Relaxed crystal structures

Zn3GaAlO6 (R3m), relaxed in r2SCAN:
{"group": "R3m", "cell": {"a": 3.14, "c": 41.356}, "sites": [["Zn", "3a", 0, 0, 0], ["Zn", "3a", 0, 0, 0.127], ["Zn", "3a", 0, 0, 0.5251], ["Ga", "3a", 0, 0, 0.2625], ["Al", "3a", 0, 0, 0.3968], ["O", "3a", 0, 0, 0.0634], ["O", "3a", 0, 0, 0.1745], ["O", "3a", 0, 0, 0.3506], ["O", "3a", 0, 0, 0.4429], ["O", "3a", 0, 0, 0.5726], ["O", "3a", 0, 0, 0.9524]]}

Cd3InAlO6 (R3m), relaxed in r2SCAN:
{"group": "R3m", "cell": {"a": 3.408, "c": 44.819}, "sites": [["Cd", "3a", 0, 0, 0], ["Cd", "3a", 0, 0, 0.1206], ["Cd", "3a", 0, 0, 0.5226], ["In", "3a", 0, 0, 0.2613], ["Al", "3a", 0, 0, 0.3935], ["O", "3a", 0, 0, 0.06], ["O", "3a", 0, 0, 0.1693], ["O", "3a", 0, 0, 0.3524], ["O", "3a", 0, 0, 0.4345], ["O", "3a", 0, 0, 0.5714], ["O", "3a", 0, 0, 0.9509]]}

Zn3Ga2O6 (R3m), relaxed in r2SCAN:
{"group": "R3m", "cell": {"a": 3.185, "c": 41.498}, "sites": [["Zn", "3a", 0, 0, 0], ["Zn", "3a", 0, 0, 0.1291], ["Zn", "3a", 0, 0, 0.5262], ["Ga", "3a", 0, 0, 0.2631], ["Ga", "3a", 0, 0, 0.3979], ["O", "3a", 0, 0, 0.0645], ["O", "3a", 0, 0, 0.1765], ["O", "3a", 0, 0, 0.3497], ["O", "3a", 0, 0, 0.446], ["O", "3a", 0, 0, 0.5736], ["O", "3a", 0, 0, 0.9526]]}
